Relaxed surfaces of Ca2Pt3Ga (R-3m)

Miller indices refer to the conventional cell with roughly a = 5.6 Å, c = 12.4 Å. A slab's termination, or an adsorbate's site, needn't be the most stable one. Unless it was free, the lattice is the bulk crystal's, which may come from another functional.

A (0001) slab (4 Ca, 2 Ga and 6 Pt atoms), relaxed in RPBE with the first 3 atoms held:
12
Lattice="5.6728 0 0 -2.8364 4.9128 0 0 0 22.9016" pbc="T T F"
Ca 2.836 1.638 11.191
Ga 0 3.275 11.711
Ca 0 0 12.23
Ga 0 0 7.711
Ca 2.836 1.638 7.987
Pt 0 1.686 9.605
Pt -1.376 4.07 9.605
Pt 1.376 4.07 9.605
Pt 2.836 0.02 13.768
Pt 1.435 2.447 13.768
Pt 4.237 2.447 13.768
Ca 0 0 15.296

A (0001) slab with CO added as an adsorbate (1 C, 4 Ca, 2 Ga, 1 O and 6 Pt atoms), relaxed in RPBE with the first 7 atoms held:
14
Lattice="5.6728 0 0 -2.8364 4.9128 0 0 0 22.9016" pbc="T T F"
Ga 0 0 6.461
Ca 2.836 1.638 6.737
Pt 0 1.686 8.355
Pt -1.376 4.07 8.355
Pt 1.376 4.07 8.355
Ca 2.836 1.638 9.941
Ga 0 3.275 10.461
Ca 0.022 0.013 10.995
Pt 1.44 2.533 12.555
Pt 0.077 4.893 12.555
Pt -1.333 2.506 12.759
C 2.814 1.624 13.808
Ca 0.459 0.265 14.319
O 2.519 1.454 15.045

A (0001) slab with CO added as an adsorbate (1 C, 4 Ca, 2 Ga, 1 O and 6 Pt atoms), relaxed in RPBE with the first 7 atoms held:
14
Lattice="5.6728 0 0 -2.8364 4.9128 0 0 0 22.9016" pbc="T T F"
Ga 0 0 6.461
Ca 2.836 1.638 6.737
Pt 0 1.686 8.355
Pt -1.376 4.07 8.355
Pt 1.376 4.07 8.355
Ca 2.836 1.638 9.941
Ga 0 3.275 10.461
Ca 0 0.009 10.99
Pt 1.49 2.456 12.539
Pt 4.183 2.456 12.539
Pt 2.836 0.08 12.778
C 0 3.208 13.804
Ca 0 0.464 14.295
O 0 2.854 15.03

A (0001) slab with CO added as an adsorbate (1 C, 4 Ca, 2 Ga, 1 O and 6 Pt atoms), relaxed in RPBE with the first 7 atoms held:
14
Lattice="5.6728 0 0 -2.8364 4.9128 0 0 0 22.9016" pbc="T T F"
Ga 0 0 6.461
Ca 2.836 1.638 6.737
Pt 0 1.686 8.355
Pt -1.376 4.07 8.355
Pt 1.376 4.07 8.355
Ca 2.836 1.638 9.941
Ga 0 3.275 10.461
Ca 0 0 10.937
Pt -1.381 2.478 12.624
Pt 1.381 2.478 12.624
Pt 0 4.87 12.624
C 2.836 1.638 13.835
Ca 0 0 14.176
O 2.836 1.638 15.093

A (0001) slab with CO added as an adsorbate (1 C, 4 Ca, 2 Ga, 1 O and 6 Pt atoms), relaxed in RPBE with the first 7 atoms held:
14
Lattice="5.6728 0 0 -2.8364 4.9128 0 0 0 22.9016" pbc="T T F"
Ga 0 0 6.461
Ca 2.836 1.638 6.737
Pt 0 1.686 8.355
Pt -1.376 4.07 8.355
Pt 1.376 4.07 8.355
Ca 2.836 1.638 9.941
Ga 0 3.275 10.461
Ca 2.809 4.899 10.921
Pt 1.467 2.399 12.432
Pt 4.255 2.411 12.421
Pt 0.057 4.881 12.713
Ca -2.637 4.86 14.154
C 0.117 4.903 14.687
O 3.851 0.001 15.515

A (0001) slab (4 Ca, 2 Ga and 6 Pt atoms), relaxed in RPBE with the first 7 atoms held:
12
Lattice="5.6728 0 0 -2.8364 4.9128 0 0 0 22.9016" pbc="T T F"
Ga 0 0 6.461
Ca 2.836 1.638 6.737
Pt 0 1.686 8.355
Pt -1.376 4.07 8.355
Pt 1.376 4.07 8.355
Ca 2.836 1.638 9.941
Ga 0 3.275 10.461
Ca 0.007 0.004 10.847
Pt 2.832 0.02 12.486
Pt 1.434 2.443 12.486
Pt 4.234 2.445 12.486
Ca 2.834 4.911 13.943
